Relaxed surfaces of K2NaAlO3 (C2/m)

Miller indices refer to the conventional cell with roughly a = 6.6 Å, b = 10.9 Å, c = 6.2 Å, beta = 102.0°. A slab's termination, or an adsorbate's site, needn't be the most stable one. Unless it was free, the lattice is the bulk crystal's, which may come from another functional.

A (11-1) slab (6 Al, 12 K, 6 Na and 18 O atoms), relaxed in r2SCAN:
42
Lattice="6.4593 0 0 2.6167 7.6318 0 0 0 27.2163" pbc="T T F"
K 7.028 4.063 7.735
K 5.326 0.624 7.777
O 3.767 3.003 8.042
Na 4.473 7.062 8.021
O 2.557 5.823 8.237
O 1.157 1.527 8.677
Al 3.541 4.548 8.939
Al 2.724 2.12 9.215
O 5.06 5.239 9.486
O 3.606 0.776 9.894
O 2.585 3.637 10.25
K 5.772 2.516 10.284
K 7.412 6.112 10.383
Na 4.188 7.361 10.471
K 4.776 4.813 12.215
Na 1.687 3.664 12.399
K 3.867 0.907 12.472
O 3.176 7.371 12.479
O 6.024 2.581 12.901
O 7.091 5.842 13.08
Al 0.447 1.222 13.544
Al 8.629 6.41 13.672
O 1.985 1.79 14.136
O 3.052 5.05 14.316
O 5.899 0.261 14.737
K 5.209 6.725 14.744
Na 7.389 3.968 14.817
K 4.3 2.819 15.001
Na 4.888 0.271 16.745
K 1.664 1.519 16.833
K 3.304 5.116 16.933
O 6.491 3.995 16.967
O 5.47 6.856 17.322
O 4.016 2.393 17.731
Al 6.352 5.511 18.001
Al 5.535 3.084 18.277
O 7.919 6.104 18.54
O 6.519 1.808 18.979
Na 4.603 0.57 19.196
O 5.309 4.629 19.174
K 3.75 7.008 19.439
K 2.048 3.569 19.481

A (010) slab (4 Al, 8 K, 4 Na and 12 O atoms), relaxed in r2SCAN:
28
Lattice="6.2281 0 0 1.2045 6.3131 0 0 0 26.3377" pbc="T T F"
K 0 0 8.054
K 3.716 3.157 8.36
O 2.012 1.26 8.984
O 5.42 5.053 8.984
Al 1.345 2.108 10.339
O 5.761 2.391 10.336
O 1.671 3.922 10.336
Al 6.088 4.205 10.339
Na 4.075 0.748 10.383
Na 3.358 5.565 10.383
O 1.948 1.311 11.776
O 5.484 5.002 11.776
K 3.716 3.157 12.577
K 0 0 12.948
K 0.602 3.157 13.389
K 3.114 0 13.761
O 4.882 1.846 14.561
O 2.551 4.467 14.561
O 1.069 0.766 16.002
Al 5.485 1.049 15.998
Na 2.756 2.408 15.955
Na 4.677 3.905 15.955
Al 1.947 5.264 15.998
O 6.363 5.547 16.002
O 4.818 1.896 17.353
O 2.614 4.417 17.353
K 3.114 0 17.978
K 0.602 3.157 18.283

A (110) slab (4 Al, 8 K, 4 Na and 12 O atoms), relaxed in r2SCAN with the first 14 atoms held:
28
Lattice="6.2281 0 0 0.6022 6.4311 0 0 0 25.7187" pbc="T T F"
O 5.769 6.065 10.759
Al 1.342 5.909 11.035
O 1.958 4.282 11.057
K 3.114 1.913 11.187
K 6.228 2.628 11.589
Na 4.113 5.26 12.189
O 1.356 0.304 12.438
O 4.27 3.029 13.28
Na 2.115 4.504 13.53
K 5.626 0.705 14.129
K 2.512 1.42 14.532
Al 4.886 3.854 14.683
O 4.27 5.482 14.662
O 0.459 3.699 14.96
O 5.35 5.955 7.92
Na 2.99 0.909 8.075
K 0.426 3.817 8.351
Al 5.485 0.491 9.149
K 3.713 4.478 9.146
O 4.817 2.118 9.161
O 1.071 0.364 9.437
O 4.555 2.969 16.281
O 0.809 1.215 16.558
Al 6.369 2.841 16.569
K 2.515 5.286 16.573
K 5.802 5.947 17.368
Na 2.636 2.423 17.643
O 0.878 3.809 17.799
